Relaxed structures from a DFT study of a Si dangling bond (backed by two Si and one O) near the interface of HfO2/SiO2 on Si(001) (model 2)

They can include metastable forms and reference structures, such as a clean host or a free molecule. Learned potentials proposed many of the starting structures, and made any amorphous part.

A periodic cell (H3Hf33O130Si122, charge -1), relaxed in HSE06:
288
Lattice="10.8885 0 0 0 10.8885 0 -0.2638 -0.329 39.0348" pbc="T T T"
O 7.951 7.966 0.228
O 2.731 8.076 0.245
O 2.654 2.572 0.393
Si 3.935 9.284 0.394
Si 1.666 6.92 0.61
Si 9.011 9.161 0.587
Si 7.349 1.625 0.674
Si 6.797 6.905 0.725
Si 1.605 1.379 0.784
Si 8.964 3.43 0.771
Si 3.738 3.703 0.828
Si 10.78 8.023 1.756
Si 5.454 2.509 1.881
Si 8.007 5.244 1.931
Si 10.777 2.507 1.976
Si 5.27 8.113 2.017
Si 2.751 10.633 1.983
Si 2.619 5.323 2.082
Si 8.077 10.746 2.064
Si 9.46 6.632 3.207
Si 1.24 9.355 3.249
Si 4.067 1.169 3.299
Si 1.207 3.936 3.343
Si 6.688 3.907 3.337
Si 9.513 1.135 3.4
Si 4.045 6.648 3.387
Si 6.665 9.399 3.381
Si 2.665 2.562 4.622
Si 2.602 8.001 4.644
Si 8.102 7.999 4.617
Si 8.092 2.541 4.665
Si 5.351 5.247 4.723
Si 10.76 5.305 4.678
Si 10.842 10.658 4.721
Si 5.343 10.742 4.751
Si 1.322 1.183 6.006
Si 9.425 3.917 6.035
Si 1.267 6.643 6.025
Si 6.743 6.634 6.008
Si 3.955 9.351 6.039
Si 6.733 1.207 6.058
Si 3.982 3.9 6.062
Si 9.441 9.328 6.05
Si 10.827 2.543 7.351
Si 5.375 2.559 7.412
Si 2.621 5.284 7.391
Si 8.073 5.279 7.392
Si 5.349 7.981 7.361
Si 10.807 7.979 7.405
Si 2.632 10.719 7.409
Si 8.078 10.711 7.394
Si 4.016 1.18 8.741
Si 9.456 1.196 8.726
Si 1.271 3.909 8.737
Si 6.71 9.332 8.731
Si 6.728 3.934 8.776
Si 3.991 6.639 8.757
Si 9.439 6.622 8.752
Si 1.267 9.35 8.764
Si 2.662 2.558 10.07
Si 8.139 2.584 10.109
Si 5.35 5.285 10.126
Si 10.782 5.25 10.098
Si 2.639 8.006 10.136
Si 8.075 7.98 10.101
Si 5.36 10.692 10.083
Si 10.757 10.688 10.096
Si 1.266 1.184 11.355
Si 6.763 1.169 11.373
Si 1.229 6.618 11.443
Si 4.014 3.894 11.473
Si 6.73 6.635 11.485
Si 9.397 9.335 11.497
Si 4.019 9.371 11.498
Si 9.474 3.938 11.55
Si 5.446 2.492 12.746
Si 2.586 10.769 12.749
Si 0.022 2.517 12.8
Si 2.602 5.268 12.776
Si 10.741 7.94 12.843
Si 8.035 10.74 12.826
Si 8.048 5.29 12.911
Si 5.421 8.03 12.856
Si 3.971 1.247 14.075
Si 9.492 1.18 14.105
Si 4.004 6.62 14.079
Si 1.26 9.355 14.081
Si 6.729 3.807 14.225
Si 1.371 3.85 14.223
Si 9.344 6.687 14.342
Si 6.665 9.477 14.305
Si 4.957 4.887 15.297
Si 2.81 8.167 15.35
Si 3.389 3.11 15.406
Si 10.537 4.931 15.37
Si 10.649 10.532 15.423
Si 8.381 2.66 15.528
Si 4.876 10.536 15.522
Si 8.282 8.46 15.678
O 9.423 3.86 15.899
O 3.871 9.293 15.89
O 9.531 9.464 16.003
H 0.408 0.274 16.607
O 2.094 7.464 16.636
H 5.255 5.234 16.717
O 0.426 5.352 16.72
O 8.06 1.897 16.939
O 5.059 0.389 16.979
O 3.796 2.7 16.981
O 7.57 8.322 17.175
Si 1.188 6.483 17.515
Si 4.651 1.674 17.887
O 0.034 7.373 18.211
Si 7.612 1.457 18.43
O 2.124 5.637 18.542
O 7.588 10.708 18.509
O 6.086 2.053 18.589
Si 7.579 9.097 18.6
O 3.598 1.481 19.138
O 3.91 7.412 19.084
O 8.877 8.581 19.44
O 4.13 9.944 19.401
O 6.32 8.548 19.5
O 8.643 2.028 19.552
Si 10.347 7.903 19.604
Si 3.067 6.181 19.715
Si 4.748 8.539 19.875
Si 3.629 0.325 20.232
O 4.158 5.153 20.276
O 0.56 8.786 20.317
O 10.469 3.792 20.588
O 9.97 6.596 20.557
Si 9.644 2.39 20.81
O 6.764 5.8 20.776
O 2.019 6.578 20.916
O 2.221 -0.109 20.96
O 10.727 1.145 21.001
Si 5.406 5.109 21.301
O 4.245 8.369 21.427
O 4.585 0.668 21.473
O 5.57 3.563 21.694
Hf 8.255 6.723 21.671
Hf 1.954 8.513 21.73
Hf 0.235 5.245 21.828
O 6.989 10.476 21.764
Si 1.011 0.549 21.93
O 8.781 2.437 22.191
O 9.095 8.658 22.274
Si 5.676 0.213 22.531
O 6.814 7.95 22.641
Si 7.683 9.35 22.709
O 0.681 10.026 22.711
O 9.183 5.459 22.78
O 5.073 5.75 22.813
O 1.646 1.6 22.933
O 0.574 7.366 22.987
O -0.017 3.742 23.097
O 2.028 5.028 23.139
O 6.048 1.484 23.478
O 2.918 8.188 23.531
Hf 5.4 3.539 23.631
Hf 4.919 7.726 23.637
O 5.36 9.97 23.676
Hf 9.108 3.322 23.933
Hf 1.609 3.202 24.14
Hf 10.386 8.858 24.052
O 8.067 10.018 24.13
O 3.675 2.823 24.332
O 7.197 3.982 24.283
Hf 1.962 6.566 24.481
O 8.964 7.721 24.988
Hf 6.676 0.397 25.249
O -0.133 2.413 25.221
O 3.82 6.559 25.192
O 8.266 1.859 25.278
O 6.145 7.523 25.292
O 0.661 5.229 25.379
O 0.056 10.247 25.448
O 0.661 7.827 25.62
O 5.22 4.382 25.869
O 9.096 4.488 25.913
O 5.825 1.973 26.143
Hf 9.981 6.342 26.142
O 2.041 3.331 26.158
Hf 9.807 0.836 26.311
Hf 3.923 2.755 26.436
Hf 7.173 3.608 26.407
Hf 7.52 8.564 26.436
O 5.705 10.049 26.458
O 8.211 10.496 26.57
Hf 5.174 6.303 26.777
Hf 0.223 3.707 27.041
O 3.097 8.803 27.238
Hf 1.201 9.429 27.192
O 3.348 0.987 27.282
O 6.845 5.236 27.539
O 8.979 7.563 27.486
O 9.737 2.327 27.698
O 6.294 7.778 27.84
O 0.072 0.067 27.902
O 10.693 5.536 27.879
Hf 4.488 10.134 28.151
O 7.234 2.801 28.31
O 3.871 3.514 28.338
O 3.835 6.216 28.266
O 0.746 7.996 28.484
O 1.114 2.726 28.552
O 6.46 10.129 29.087
Hf 2.901 1.907 29.2
O 2.315 10.029 29.216
Hf 9.921 7.117 29.317
Hf 2.72 7.729 29.296
O 4.61 0.846 29.449
Hf 10.517 1.38 29.475
Hf 7.168 4.494 29.535
Hf 6.61 1.277 29.591
O 4.467 8.617 29.646
O 8.618 0.772 29.666
O 8.871 5.445 29.772
Hf 6.417 8.142 29.879
Hf 4.135 4.795 30.034
O 5.94 6.039 29.996
O 8.55 8.429 30.084
O 5.654 3.204 30.271
O 1.516 1.251 30.512
O 2.718 6.053 30.538
O 2.901 3.284 30.829
O 10.503 10.493 30.822
O -0.162 6.43 31.017
O 10.498 2.835 31.066
O 1.808 8.231 31.112
Hf 1.633 10.2 31.222
Hf 8.523 10.326 31.284
O 7.852 3.79 31.366
O 7.011 1.106 31.526
Hf 9.702 4.709 31.593
O 6.788 9.182 31.684
Hf 1.387 2.725 32.054
O 4.961 4.765 32.143
O 3.381 10.386 32.085
Hf 6.14 2.884 32.334
Hf 1.548 6.532 32.283
O 0.802 4.583 32.491
O 5.367 7.446 32.638
O 1.147 0.747 32.937
O 4.675 1.634 32.862
Si 6.189 8.752 33.147
Si 4.752 6.021 33.184
O 8.854 10.348 33.246
Si 4.198 0.163 33.295
O 9.007 5.357 33.296
O 3.183 6.234 33.371
O 0.579 7.593 33.621
O 5.332 9.979 33.748
O 6.549 3.331 34.191
O 7.407 8.442 34.17
O 1.59 2.631 34.396
Si 1.683 0.937 34.46
O 5.627 5.768 34.499
O 3.177 0.378 34.57
Si 8.551 9.542 34.626
Si 9.243 5.138 34.871
O 10.199 3.817 35.016
Si 0.037 7.641 35.128
Si 6.391 4.542 35.23
O 9.92 8.908 35.229
O 10.016 6.37 35.531
Si 0.804 3.574 35.561
O 0.78 0.405 35.664
O 7.878 4.962 35.697
O 1.623 4.914 35.782
O 7.904 10.395 35.848
O 1.326 7.535 36.13
O 5.476 4.257 36.516
Si 1.931 6.168 36.795
O 0.737 2.66 36.88
Si 0.246 1.118 37.04
O 3.548 6.16 36.954
O 9.537 1.058 37.101
Si 8.351 -0.027 37.336
Si 4.685 5.176 37.59
O 7.138 0.695 38.143
O 1.136 5.871 38.181
O 8.976 9.63 38.2
O 0.864 0.454 38.354
H 9.066 3.475 38.413
O 5.771 6.029 38.415
O 3.937 4.09 38.491

A periodic cell (H7Hf66O260Si244, charge +1), relaxed in HSE06:
577
Lattice="10.8885 10.8885 0 -10.8885 10.8885 0 -0.2638 -0.329 39.0348" pbc="T T T"
O -2.935 7.974 0.208
O 7.955 7.984 0.209
O 2.736 18.961 0.279
O 2.742 8.052 0.401
O -8.212 13.457 0.361
O 2.684 13.458 0.368
Si 1.605 6.843 0.636
Si -1.881 9.174 0.558
Si 9.032 9.174 0.566
Si -3.532 12.504 0.647
Si 7.364 12.51 0.65
Si -4.011 17.733 0.645
Si 1.652 17.783 0.605
Si -1.911 3.435 0.74
Si -4.057 6.876 0.677
Si -7.043 9.187 0.745
Si -9.305 12.306 0.731
Si 1.548 12.354 0.703
Si -1.918 14.318 0.727
Si -7.131 14.586 0.805
Si 3.757 14.607 0.809
Si 3.695 9.035 1.225
Si -0.107 18.911 1.748
Si -0.139 8.012 1.751
Si -2.867 5.235 1.914
Si -5.419 13.395 1.865
Si 5.476 13.413 1.862
Si -2.846 16.117 1.921
Si -0.111 2.521 1.963
Si -8.216 10.723 2.043
Si -2.8 10.75 2.05
Si 8.103 10.756 2.049
Si -0.121 13.433 1.972
Si 2.611 5.275 2.086
Si -5.523 8.028 2.086
Si 2.606 10.826 2.115
Si 2.623 16.203 2.075
Si 5.474 7.958 2.166
Si -1.438 6.623 3.216
Si -1.417 17.526 3.204
Si 1.19 9.309 3.287
Si -6.793 12.08 3.315
Si 4.121 12.118 3.346
Si -4.193 14.798 3.32
Si 1.214 14.836 3.348
Si 6.697 14.807 3.333
Si 1.22 20.229 3.267
Si 1.198 3.919 3.364
Si 3.996 6.594 3.437
Si -4.194 9.426 3.404
Si 6.732 9.453 3.442
Si -1.368 12.028 3.385
Si 9.526 12.031 3.398
Si 4.025 17.517 3.411
Si -2.78 7.997 4.636
Si -8.219 13.448 4.642
Si -0.132 5.303 4.688
Si 2.6 8.005 4.687
Si -0.052 10.685 4.747
Si -2.787 13.438 4.662
Si 8.099 13.438 4.664
Si 2.665 13.473 4.653
Si -5.509 16.121 4.747
Si 5.366 16.14 4.735
Si -0.125 16.198 4.686
Si -2.756 18.88 4.651
Si 2.603 18.898 4.665
Si -0.041 21.56 4.736
Si -5.541 10.747 4.768
Si 5.348 10.751 4.788
Si -1.463 3.92 6.046
Si -4.141 6.639 6.026
Si 1.255 6.634 6.045
Si -9.559 12.071 6.026
Si 1.334 12.08 6.028
Si -1.459 14.812 6.039
Si -4.136 17.528 6.028
Si 1.266 17.535 6.036
Si -1.443 9.327 6.062
Si -6.928 9.358 6.054
Si 3.961 9.359 6.066
Si -4.146 12.106 6.061
Si 6.749 12.113 6.074
Si -6.904 14.788 6.075
Si 3.994 14.806 6.08
Si -1.428 20.224 6.07
Si -0.058 2.548 7.364
Si -2.81 5.283 7.408
Si 2.627 5.286 7.407
Si -5.535 7.986 7.378
Si -0.08 7.983 7.425
Si 5.356 7.982 7.383
Si -8.25 10.721 7.429
Si -2.804 10.721 7.402
Si 2.634 10.725 7.434
Si 8.087 10.717 7.407
Si -0.061 13.441 7.365
Si -5.503 13.453 7.426
Si 5.381 13.459 7.43
Si -2.806 16.169 7.409
Si 2.624 16.183 7.407
Si -0.072 18.87 7.426
Si 1.273 3.913 8.749
Si -4.172 9.339 8.739
Si 6.717 9.34 8.743
Si -1.428 12.091 8.737
Si 9.462 12.091 8.739
Si 1.275 14.806 8.748
Si -1.448 6.626 8.768
Si 3.994 6.642 8.772
Si 1.269 9.353 8.781
Si -6.866 12.076 8.753
Si 4.023 12.078 8.756
Si -4.154 14.827 8.79
Si 6.734 14.83 8.793
Si -1.445 17.516 8.767
Si 3.995 17.535 8.771
Si 1.274 20.242 8.782
Si -2.744 2.589 10.124
Si -0.101 5.258 10.114
Si -2.813 7.987 10.117
Si -5.52 10.701 10.095
Si -0.13 10.694 10.109
Si 5.367 10.7 10.097
Si -8.222 13.453 10.084
Si -2.745 13.477 10.124
Si 2.664 13.455 10.084
Si -0.101 16.146 10.115
Si -5.532 16.178 10.141
Si 5.355 16.181 10.141
Si -2.811 18.873 10.118
Si -0.127 21.581 10.109
Si 2.642 8.009 10.152
Si 2.643 18.899 10.154
Si -9.62 12.078 11.362
Si -4.121 12.065 11.384
Si 1.267 12.079 11.362
Si 6.767 12.066 11.384
Si -4.158 6.643 11.5
Si 1.233 6.626 11.458
Si -1.49 9.343 11.509
Si -6.863 9.379 11.508
Si 4.024 9.377 11.508
Si -6.872 14.79 11.484
Si 4.017 14.791 11.484
Si -4.158 17.531 11.5
Si 1.233 17.515 11.458
Si -1.489 20.231 11.509
Si -1.411 3.944 11.562
Si -1.411 14.832 11.562
Si 0.027 2.517 12.81
Si 2.606 5.275 12.788
Si -2.854 10.748 12.84
Si 8.034 10.748 12.839
Si -8.3 10.778 12.758
Si 2.587 10.778 12.757
Si -5.439 13.388 12.758
Si 0.026 13.406 12.811
Si 5.449 13.388 12.758
Si 2.605 16.163 12.789
Si -2.836 5.3 12.923
Si -0.145 7.948 12.856
Si -5.466 8.037 12.873
Si 5.422 8.036 12.873
Si -2.836 16.188 12.924
Si -0.145 18.836 12.857
Si -1.394 1.186 14.111
Si 4.003 6.627 14.094
Si 1.263 9.364 14.085
Si -6.915 12.142 14.08
Si -1.395 12.074 14.112
Si 3.973 12.142 14.079
Si 4.003 17.516 14.093
Si 1.264 20.253 14.085
Si 1.382 3.846 14.225
Si -4.154 14.705 14.232
Si 1.382 14.735 14.226
Si 6.735 14.705 14.231
Si -4.223 9.485 14.315
Si 6.665 9.484 14.314
Si -1.54 6.694 14.351
Si -1.54 17.583 14.352
Si -5.924 15.785 15.308
Si 4.964 15.785 15.307
Si -0.342 4.933 15.37
Si -8.084 8.174 15.366
Si 2.804 8.174 15.366
Si -0.235 10.541 15.431
Si -7.492 14.003 15.418
Si 3.397 14.002 15.417
Si -0.343 15.821 15.371
Si -0.234 21.429 15.431
Si -2.504 2.665 15.54
Si -6.012 10.544 15.534
Si 4.877 10.544 15.533
Si -2.505 13.553 15.541
Si -2.604 8.466 15.69
Si 8.284 8.466 15.689
O -1.459 3.865 15.892
O -7.016 9.3 15.886
O 3.873 9.3 15.885
O -1.46 14.754 15.893
O -1.351 9.469 15.995
O -1.352 20.358 15.994
O 2.076 7.483 16.641
H -10.472 11.175 16.608
H 0.417 11.176 16.609
O 2.076 18.371 16.641
H 5.272 5.249 16.722
O 0.452 5.351 16.704
H 5.272 16.138 16.721
O 0.452 16.239 16.704
O -2.836 12.788 16.937
O 8.053 12.789 16.937
O -5.835 11.293 16.976
O 5.054 11.293 16.975
O -7.095 13.596 16.983
O 3.795 13.596 16.983
O -3.321 8.327 17.171
O 7.568 8.328 17.171
Si 1.186 6.484 17.527
Si 1.186 17.372 17.526
Si -6.241 12.571 17.902
Si 4.648 12.571 17.901
O 0.013 7.349 18.212
O 0.013 18.238 18.212
Si -3.28 12.348 18.437
Si 7.609 12.348 18.436
O 2.136 5.638 18.532
O -3.317 10.711 18.494
O 7.573 10.712 18.493
O 2.136 16.527 18.532
Si -3.312 9.101 18.606
Si 7.576 9.101 18.605
O -4.804 12.952 18.587
O 6.085 12.952 18.586
O -6.989 7.427 19.074
O 3.901 7.425 19.074
O -7.298 12.375 19.14
O 3.591 12.374 19.139
O -2.001 8.604 19.422
O -6.742 9.958 19.393
O 4.145 9.957 19.392
O -2.001 19.492 19.421
O -2.241 2.027 19.544
O -4.57 8.542 19.492
O 6.318 8.543 19.492
O -2.241 12.915 19.544
Si -0.551 7.898 19.608
Si -0.551 18.786 19.608
Si 3.073 6.186 19.713
Si 3.073 17.075 19.713
Si -6.142 8.546 19.871
Si 4.746 8.545 19.871
Si -7.262 11.214 20.235
Si 3.627 11.213 20.234
O 4.174 5.162 20.259
O 0.567 8.775 20.302
O 4.174 16.052 20.259
O 0.567 19.664 20.302
O -0.424 3.799 20.572
O -0.936 6.598 20.564
O -0.424 14.687 20.572
O -0.936 17.486 20.564
Si -1.242 2.395 20.806
O -4.111 5.796 20.776
Si -1.243 13.284 20.807
O -4.112 16.685 20.775
O 2.02 6.571 20.91
O -8.671 10.773 20.949
O 2.217 10.773 20.948
O 2.019 17.459 20.911
O -0.159 1.151 20.997
O -0.16 12.039 20.996
Si -5.475 15.998 21.293
Si 5.414 15.999 21.293
O -6.648 8.375 21.42
O 4.24 8.375 21.419
O -6.31 11.563 21.475
O 4.58 11.561 21.474
Hf -2.634 6.706 21.702
Hf 1.952 8.51 21.727
O -3.908 10.471 21.748
O 6.982 10.471 21.748
O -5.318 14.451 21.681
O 5.57 14.451 21.68
Hf -2.634 17.594 21.702
Hf 1.952 19.398 21.727
Hf 0.24 5.239 21.827
Hf 0.24 16.127 21.827
Si -9.879 11.434 21.923
Si 1.01 11.434 21.923
O -2.114 2.442 22.18
O -2.114 13.33 22.18
O -1.798 8.652 22.26
O -1.798 19.54 22.26
Si -5.214 11.101 22.525
Si 5.675 11.1 22.525
O -4.077 7.949 22.641
O 6.812 7.948 22.641
Si -3.208 9.35 22.696
Si 7.681 9.349 22.696
O -10.214 10.02 22.697
O 0.675 10.02 22.697
O -1.692 5.442 22.803
O -5.813 5.751 22.804
O 5.076 5.751 22.803
O -1.692 16.33 22.803
O -9.232 12.472 22.929
O 1.657 12.473 22.929
O 0.571 7.362 22.98
O 0.57 18.251 22.98
O -0.006 3.715 23.071
O 2.026 5.024 23.133
O -0.006 14.604 23.071
O 2.026 15.913 23.134
O -7.973 8.183 23.526
O 2.916 8.183 23.526
O -4.835 12.371 23.47
O 6.054 12.371 23.469
Hf -5.972 7.722 23.634
Hf 4.917 7.722 23.634
Hf -5.484 14.422 23.617
Hf 5.405 14.422 23.617
O -5.525 9.969 23.673
O 5.364 9.969 23.672
Hf -1.774 3.325 23.922
Hf -1.774 14.214 23.922
Hf -0.509 8.858 24.04
Hf -0.509 19.746 24.04
Hf 1.614 3.192 24.128
O -2.812 10.023 24.111
O 8.077 10.022 24.111
Hf 1.614 14.08 24.127
O -3.691 3.98 24.275
O -7.209 13.704 24.321
O 3.68 13.704 24.32
O -3.691 14.869 24.275
Hf 1.958 6.562 24.475
Hf 1.958 17.451 24.476
O -1.932 7.719 24.979
O -1.932 18.608 24.979
O -0.131 2.413 25.211
O 3.816 6.552 25.186
Hf -4.209 11.281 25.238
Hf 6.68 11.281 25.237
O -0.13 13.301 25.21
O 3.816 17.44 25.186
O -4.746 7.513 25.287
O 6.143 7.513 25.287
O -2.621 12.746 25.268
O 8.267 12.745 25.268
O 0.65 5.226 25.365
O 0.059 10.245 25.433
O 0.649 16.115 25.366
O 0.058 21.134 25.434
O 0.655 7.825 25.615
O 0.655 18.714 25.616
O -1.794 4.48 25.91
O -5.667 15.262 25.86
O 5.221 15.262 25.86
O -1.794 15.369 25.911
O 2.044 3.334 26.147
Hf -0.917 6.337 26.128
O -5.06 12.851 26.143
O 5.828 12.852 26.142
O 2.044 14.223 26.146
Hf -0.917 17.226 26.129
Hf -1.081 0.832 26.294
Hf -1.081 11.721 26.293
Hf -3.714 3.599 26.397
Hf -3.374 8.56 26.428
Hf 7.515 8.56 26.428
O -5.179 10.04 26.45
O 5.709 10.04 26.45
Hf -6.963 13.637 26.419
Hf 3.925 13.638 26.418
Hf -3.714 14.488 26.398
O -2.676 10.49 26.555
O 8.212 10.49 26.556
Hf -5.718 6.293 26.765
Hf 5.171 6.293 26.765
Hf 0.222 3.705 27.025
Hf 0.222 14.594 27.024
O -7.796 8.796 27.235
O 3.093 8.795 27.234
Hf -9.694 9.418 27.17
Hf 1.195 9.418 27.168
O -7.542 11.867 27.27
O 3.347 11.868 27.269
O -4.047 5.227 27.535
O -1.914 7.559 27.479
O -4.047 16.115 27.535
O -1.915 18.448 27.48
O -1.152 2.32 27.686
O -1.152 13.209 27.685
O -4.6 7.77 27.831
O 6.289 7.77 27.831
O 0.069 0.057 27.89
O -0.197 5.537 27.869
O 0.07 10.945 27.889
O -0.198 16.425 27.87
Hf -6.4 10.129 28.135
Hf 4.489 10.129 28.135
O 3.832 6.206 28.262
O -3.652 13.685 28.308
O 7.236 13.684 28.308
O -7.016 14.394 28.326
O 3.873 14.394 28.326
O 3.832 17.096 28.262
O 1.112 2.721 28.536
O 0.747 7.995 28.479
O 1.112 13.61 28.535
O 0.747 18.883 28.48
O -4.424 10.122 29.08
O 6.465 10.122 29.08
O -8.57 10.028 29.212
O 2.319 10.029 29.21
Hf -7.99 12.786 29.176
Hf 2.899 12.787 29.175
Hf -0.965 7.109 29.297
Hf -8.167 7.725 29.283
Hf 2.722 7.725 29.281
Hf -0.965 17.998 29.299
O -6.279 11.729 29.437
O 4.609 11.729 29.437
Hf -0.373 12.265 29.449
Hf -0.373 1.376 29.451
Hf -3.722 4.49 29.524
Hf -3.722 15.379 29.524
O -6.422 8.614 29.638
O 4.466 8.614 29.638
Hf -4.282 12.159 29.577
Hf 6.606 12.16 29.577
O -2.272 11.652 29.66
O 8.616 11.652 29.662
O -2.018 5.438 29.765
O -2.019 16.327 29.767
Hf -4.475 8.134 29.861
Hf 6.414 8.135 29.861
Hf 4.133 4.79 30.012
O -4.953 6.033 29.993
O 5.935 6.034 29.993
Hf 4.133 15.68 30.013
O -2.337 8.425 30.077
O -2.337 19.314 30.078
O -5.238 14.092 30.267
O 5.651 14.091 30.267
O 2.722 6.05 30.538
O -9.379 12.139 30.494
O 1.508 12.139 30.492
O 2.72 16.937 30.537
O 2.898 3.281 30.812
O -0.384 10.482 30.814
O 10.504 10.483 30.817
O 2.898 14.17 30.812
O -0.391 2.844 31.041
O -0.164 6.424 31.01
O -0.392 13.733 31.039
O -0.166 17.313 31.012
O 1.808 8.226 31.103
O 1.807 19.114 31.105
Hf -9.254 10.194 31.195
Hf 1.635 10.194 31.192
Hf -2.363 10.306 31.25
Hf 8.525 10.307 31.253
O -3.042 3.795 31.371
O -3.043 14.683 31.372
O -3.891 11.993 31.515
O 6.998 11.993 31.516
Hf -1.193 4.705 31.58
Hf -1.195 15.594 31.582
O -4.108 9.169 31.678
O 6.781 9.168 31.68
Hf 1.384 2.727 32.021
Hf 1.382 13.616 32.018
O -7.517 10.384 32.087
O 3.372 10.386 32.085
O -5.937 15.647 32.146
O 4.953 15.646 32.145
Hf 1.545 6.524 32.259
Hf -4.753 13.763 32.316
Hf 6.137 13.764 32.317
Hf 1.545 17.412 32.262
O 0.796 4.577 32.495
O 0.793 15.464 32.496
O -5.545 7.441 32.647
O 5.345 7.441 32.651
O -9.746 11.65 32.924
O 1.141 11.648 32.919
O -6.221 12.522 32.879
O 4.67 12.522 32.882
Si -4.714 8.746 33.133
Si 6.176 8.747 33.136
Si -6.156 6.012 33.179
Si 4.73 6.012 33.18
O -2.035 10.338 33.229
O 8.853 10.338 33.232
O -1.876 5.363 33.299
Si -6.696 11.046 33.291
Si 4.193 11.047 33.29
O -1.883 16.247 33.301
O 3.163 6.221 33.387
O 3.165 17.107 33.385
O 0.572 7.591 33.61
O 0.57 18.473 33.615
O -5.564 9.973 33.751
O 5.323 9.972 33.753
O -3.498 8.434 34.168
O 7.39 8.436 34.173
O -4.332 14.209 34.188
O 6.564 14.212 34.185
O 1.598 2.629 34.41
Si -9.207 11.825 34.439
Si 1.68 11.824 34.433
O 1.592 13.515 34.407
O -5.283 5.76 34.506
O 5.599 5.759 34.51
Si -2.348 9.531 34.592
Si 8.544 9.531 34.597
O -7.722 11.252 34.576
O 3.165 11.251 34.575
Si -1.646 5.142 34.865
Si -1.651 16.028 34.867
O -0.694 3.816 35.035
O -0.7 14.701 35.036
Si 0.023 7.642 35.103
Si 0.024 18.525 35.111
Si -4.49 4.54 35.205
O -0.988 8.901 35.233
Si -4.495 15.426 35.206
O -0.986 19.787 35.235
Si 0.804 3.566 35.548
O -0.857 6.36 35.545
Si 0.801 14.456 35.545
O -0.867 17.248 35.547
O -10.126 11.295 35.646
O 0.76 11.288 35.638
O -3.013 4.974 35.698
O -3.019 15.858 35.702
O 1.633 4.901 35.797
O -2.989 10.393 35.829
O 7.904 10.393 35.836
O 1.629 15.789 35.79
O 1.321 7.551 36.122
O 1.317 18.43 36.129
O -5.405 15.144 36.517
O 5.492 15.143 36.514
Si 1.927 6.181 36.749
Si 1.925 17.06 36.76
O 0.735 2.664 36.888
O 0.732 13.547 36.882
Si 0.24 1.123 37.007
O 3.541 6.196 36.965
Si 0.232 12.01 36.992
O 3.542 17.066 36.955
O -1.358 1.071 37.121
O -1.363 11.956 37.116
Si -2.543 10.858 37.3
Si 8.354 10.86 37.305
Si 4.681 5.188 37.548
Si 4.688 16.073 37.549
O -3.765 11.557 38.133
O 7.127 11.554 38.138
O 1.156 5.92 38.173
O -1.906 9.638 38.186
O 8.989 9.64 38.192
O 1.149 16.775 38.174
O -10.023 11.338 38.331
O 0.864 11.34 38.322
H -1.802 3.494 38.39
O -5.133 6.059 38.394
O 5.754 6.071 38.386
H -1.798 14.385 38.383
O 3.947 4.133 38.502
O 3.954 15.001 38.489
H -6.679 9.451 38.572
